Cubic V2Al3 from first principles

The starting structure is a guess, made by putting other elements into another crystal's structure, and relaxing or resizing it with learned potentials.

Our DFT code relaxed the cell in r2SCAN, with our DFT code's soft PAW datasets, plane waves to 500 eV, Gaussian smearing of 0.1 eV. That geometry also served for the hybrid HSE06 (our DFT code). A copy was also relaxed with PBEsol (our DFT code) and the machine-learned potential PET-OMat-S.

Computing times, on virtual CPUs of a shared AMD EPYC server
Method | k-points | One run
r2SCAN (our DFT code) | 5×5×5 | 42 s on 1 CPU
r2SCAN (VASP) | 5×5×5 | not given
PBEsol (our DFT code) | 5×5×5 | 26 s on 1 CPU
MVS (VASP) | 5×5×5 | not given
r2SCAN+rVV10 (our DFT code) | 5×5×5 | 29 s on 1 CPU
HSE06 (our DFT code) | 5×5×5 | 50 s on 8 CPUs
PET-OMat-S | n/a | under 1 s on 1 CPU
One run is the wall time to compute the 20-atom cell from scratch, at fixed geometry with those k-points, plus any analysis of its bands, orbitals and charges, which differs between methods.

HSE06 tends to make a metal's bands too wide and its moments too large, so a GGA is often nearer to measurement. The density of states is a broadened average over interpolated bands, and can be 20% or more from the value at the Fermi level itself.

Formation energy (eV/atom): r2SCAN gives −0.175, PBEsol gives −0.136, PET-OMat-S gives −0.182
Volume per atom (Å³): r2SCAN gives 14.86, PBEsol gives 14.68, PET-OMat-S gives 14.91
Bulk modulus (GPa): PBEsol gives 131, PET-OMat-S gives 127
Density of states within 0.4 eV of E_F (states/eV per atom): r2SCAN gives 0.78, HSE06 gives 0.47, PBEsol gives 0.96
Shear modulus (GPa): PBEsol gives 59, PET-OMat-S gives 64
Debye temperature from elasticity (K): PBEsol gives 514, PET-OMat-S gives 533
Highest phonon at Γ (cm⁻¹): PBEsol gives 373, PET-OMat-S gives 346

It has no band gap in r2SCAN, and the states at the Fermi level are mainly V d. It has none in HSE06 either.

At 0 K, PBEsol finds no imaginary vibration at the zone centre.

data_V2Al3
_symmetry_space_group_name_H-M 'P4132'
_symmetry_Int_Tables_number 213
_cell_length_a 6.674
_cell_length_b 6.674
_cell_length_c 6.674
_cell_angle_alpha 90
_cell_angle_beta 90
_cell_angle_gamma 90
loop_
_atom_site_label
_atom_site_fract_x
_atom_site_fract_y
_atom_site_fract_z
Al1 0.125 0.1894 0.4394
V1 0.0537 0.0537 0.0537